Relaxed crystal structures

GaWN3 (Cc), relaxed in r2SCAN:
{"group": "Cc", "cell": {"a": 10.041, "b": 6.078, "c": 5.451, "beta": 90.44}, "sites": [["Ga", "4a", 0.175, 0.1404, 0.28], ["W", "4a", 0.8229, 0.15, 0.2748], ["N", "4a", 0.2261, 0.1265, 0.6186], ["N", "4a", 0.779, 0.124, 0.6152], ["N", "4a", 0.9938, 0.1918, 0.2335]]}

GaPON2 (Cc), relaxed in r2SCAN:
{"group": "Cc", "cell": {"a": 9.098, "b": 5.661, "c": 4.882, "beta": 87.49}, "sites": [["Ga", "4a", 0.177, 0.1557, 0.28], ["P", "4a", 0.8233, 0.1475, 0.2547], ["N", "4a", 0.2125, 0.155, 0.654], ["N", "4a", 0.7889, 0.1008, 0.5868], ["O", "4a", 0.9836, 0.2194, 0.1946]]}

Ga3P3N8 (P-1), relaxed in r2SCAN:
{"group": "P-1", "cell": {"a": 7.78, "b": 7.575, "c": 5.998, "alpha": 89.66, "beta": 91.82, "gamma": 119.27}, "sites": [["Ga", "2i", 0.1821, 0.7682, 0.127], ["Ga", "2i", 0.2421, 0.4035, 0.129], ["P", "2i", 0.6087, 0.8358, 0.1288], ["P", "2i", 0.1593, 0.7523, 0.6418], ["P", "2i", 0.2156, 0.3898, 0.614], ["Ga", "2i", 0.5776, 0.8259, 0.6147], ["N", "2i", 0.3209, 0.0514, 0.1028], ["N", "2i", 0.9708, 0.3221, 0.1434], ["N", "2i", 0.7212, 0.6901, 0.1565], ["N", "2i", 0.3778, 0.6881, 0.1441], ["N", "2i", 0.3269, -0.0002, 0.6523], ["N", "2i", 0.9694, 0.2888, 0.5979], ["N", "2i", 0.7022, 0.6701, 0.5911], ["N", "2i", 0.2968, 0.6397, 0.6274]]}

GaPON2 (Cm), relaxed in r2SCAN:
{"group": "Im", "cell": {"a": 8.973, "b": 2.901, "c": 4.795, "beta": 87.8}, "sites": [["Ga", "2a", 0.1755, 0, 0.994], ["P", "2a", 0.8224, 0, 0.9643], ["O", "2a", 0.9848, 0, 0.8545], ["N", "2a", 0.7091, 0, 0.7172], ["N", "2a", 0.2956, 0, 0.6492]]}

GaSi2PO2N4 (P1), relaxed in r2SCAN:
{"group": "P1", "cell": {"a": 5.269, "b": 5.309, "c": 4.857, "alpha": 89.17, "beta": 89.05, "gamma": 63.43}, "sites": [["Ga", "1a", 0.022, 0.332, 0.28], ["Si", "1a", 0.3334, 0.0297, 0.7709], ["P", "1a", 0.671, 0.973, 0.2612], ["Si", "1a", 0.9821, 0.6846, 0.7657], ["N", "1a", 0.1015, 0.3511, 0.6512], ["N", "1a", 0.3667, 0.0552, 0.1192], ["N", "1a", 0.6625, 0.9026, 0.5948], ["N", "1a", 0.9065, 0.6924, 0.1119], ["O", "1a", 0.7393, 0.223, 0.2156], ["O", "1a", 0.2079, 0.8084, 0.6998]]}

GaSiP2ON5 (P1), relaxed in r2SCAN:
{"group": "P1", "cell": {"a": 5.328, "b": 5.302, "c": 4.774, "alpha": 88.89, "beta": 88.8, "gamma": 61.23}, "sites": [["Ga", "1a", 0.022, 0.332, 0.28], ["Si", "1a", 0.3415, 0.0168, 0.7717], ["P", "1a", 0.6813, 0.9811, 0.2567], ["P", "1a", 1.0062, 0.6874, 0.7586], ["N", "1a", 0.1004, 0.3607, 0.6559], ["N", "1a", 0.3777, 0.0592, 0.1225], ["N", "1a", 0.6819, 0.8993, 0.5962], ["N", "1a", 0.9175, 0.6917, 0.0961], ["O", "1a", 0.7427, 0.2321, 0.2096], ["N", "1a", 0.2222, 0.7941, 0.6868]]}

GaSi2PO2N4 (P1), relaxed in r2SCAN:
{"group": "P1", "cell": {"a": 5.207, "b": 5.239, "c": 4.889, "alpha": 90.32, "beta": 89.66, "gamma": 63.05}, "sites": [["Ga", "1a", 0.022, 0.332, 0.28], ["P", "1a", 0.3424, 0.0272, 0.7805], ["Si", "1a", 0.6764, 0.9792, 0.2743], ["Si", "1a", 0.9934, 0.6799, 0.7868], ["N", "1a", 0.1341, 0.3379, 0.6531], ["N", "1a", 0.3614, 0.0429, 0.1061], ["N", "1a", 0.6609, 0.8906, 0.6234], ["N", "1a", 0.9453, 0.6869, 0.1259], ["O", "1a", 0.7129, 0.2648, 0.2511], ["O", "1a", 0.2043, 0.8267, 0.6929]]}

GaP3N6 (P1), relaxed in r2SCAN:
{"group": "P1", "cell": {"a": 5.256, "b": 5.246, "c": 4.7, "alpha": 89.58, "beta": 88.95, "gamma": 59.63}, "sites": [["Ga", "1a", 0.022, 0.332, 0.28], ["P", "1a", 0.3724, 0.0134, 0.7762], ["P", "1a", 0.7042, 1.0049, 0.2535], ["P", "1a", 0.042, 0.6887, 0.7718], ["N", "1a", 0.1582, 0.3514, 0.6543], ["N", "1a", 0.4019, 0.0341, 0.1163], ["N", "1a", 0.7058, 0.8891, 0.6067], ["N", "1a", 0.969, 0.6933, 0.1093], ["N", "1a", 0.7106, 0.2902, 0.2108], ["N", "1a", 0.2389, 0.8205, 0.6787]]}

GaP3N6 (I-42d), relaxed in r2SCAN:
{"group": "I-42d", "cell": {"a": 4.395, "c": 22.088}, "sites": [["Ga", "4a", 0, 0, 0], ["P", "4b", 0, 0, 0.5], ["P", "8c", 0, 0, 0.1626], ["N", "16e", 0.2403, 0.3234, 0.0403], ["N", "8d", 0.8222, 0.25, 0.125]]}

GaP3N6 (Fdd2), relaxed in r2SCAN:
{"group": "Fdd2", "cell": {"a": 18.869, "b": 6.312, "c": 7.291}, "sites": [["Ga", "8a", 0, 0, 0], ["P", "8a", 0, 0, 0.5478], ["P", "16b", 0.1648, -0.011, 0.0244], ["N", "16b", 0.0902, 0.028, 0.1408], ["N", "16b", 0.0181, 0.7074, 0.9158], ["N", "16b", 0.1816, 0.2014, 0.9188]]}

GaP3N6 (P-1), relaxed in r2SCAN:
{"group": "P-1", "cell": {"a": 8.075, "b": 8.129, "c": 8.135, "alpha": 108.51, "beta": 108.53, "gamma": 107.3}, "sites": [["Ga", "2i", 0.9428, 0.5469, 0.7693], ["Ga", "2i", 0.7693, 0.9468, 0.5389], ["P", "2i", 0.6114, 0.2187, 0.4168], ["P", "2i", 0.4216, 0.6143, 0.2027], ["P", "2i", 0.2183, 0.4333, 0.6219], ["P", "2i", 0.2833, 0.8684, 0.1], ["P", "2i", 0.1138, 0.2836, 0.8772], ["P", "2i", 0.8616, 0.0999, 0.2679], ["N", "2i", 0.944, 0.6847, 0.6146], ["N", "2i", 0.6191, 0.9418, 0.681], ["N", "2i", 0.681, 0.6118, 0.9402], ["N", "2i", 0.0933, 0.4038, 0.7447], ["N", "2i", 0.7438, 0.0967, 0.4017], ["N", "2i", 0.4065, 0.7504, 0.1034], ["N", "2i", 0.0528, 0.7226, 0.0447], ["N", "2i", 0.0441, 0.0564, 0.7209], ["N", "2i", 0.7352, 0.0566, 0.0577], ["N", "2i", 0.6807, 0.3535, 0.6465], ["N", "2i", 0.6524, 0.6856, 0.3485], ["N", "2i", 0.3411, 0.6499, 0.6834]]}

GaSi2PO2N4 (P21), relaxed in r2SCAN:
{"group": "P2_1", "cell": {"a": 5.488, "b": 4.882, "c": 9.03, "beta": 89.67}, "sites": [["Ga", "2a", 0.1365, 0.28, 0.1689], ["P", "2a", 0.8273, 0.7794, 0.1849], ["Si", "2a", 0.6325, 0.2728, 0.3272], ["Si", "2a", 0.3278, 0.7879, 0.3307], ["N", "2a", 0.0953, 0.6532, 0.2235], ["N", "2a", 0.8332, 0.1064, 0.2115], ["N", "2a", 0.6095, 0.6243, 0.2856], ["N", "2a", 0.3585, 0.1263, 0.3005], ["O", "2a", 0.2314, 0.2033, 0.9761], ["O", "2a", 0.725, 0.22, 0.4959]]}

GaSi2PO2N4 (I-42d), relaxed in r2SCAN:
{"group": "I-42d", "cell": {"a": 4.306, "c": 23.844}, "sites": [["Ga", "4a", 0, 0, 0], ["P", "4b", 0, 0, 0.5], ["Si", "8c", 0, 0, 0.1658], ["N", "16e", 0.2525, 0.3107, 0.04], ["O", "8d", 0.8304, 0.25, 0.125]]}
